Relaxed crystal structures

Ba2CuRhN2 (Pmmm), relaxed in PBEsol:
{"group": "Pmmm", "cell": {"a": 3.777, "b": 3.708, "c": 8.302}, "sites": [["Rh", "1a", 0, 0, 0], ["N", "1b", 0.5, 0, 0], ["Cu", "1c", 0, 0, 0.5], ["N", "1g", 0, 0.5, 0.5], ["Ba", "2t", 0.5, 0.5, 0.2498]]}

Ba2CuIrN2 (Pmmm), relaxed in r2SCAN:
{"group": "Pmmm", "cell": {"a": 3.773, "b": 3.788, "c": 8.449}, "sites": [["Ir", "1a", 0, 0, 0], ["N", "1b", 0.5, 0, 0], ["Cu", "1c", 0, 0, 0.5], ["N", "1g", 0, 0.5, 0.5], ["Ba", "2t", 0.5, 0.5, 0.2535]]}
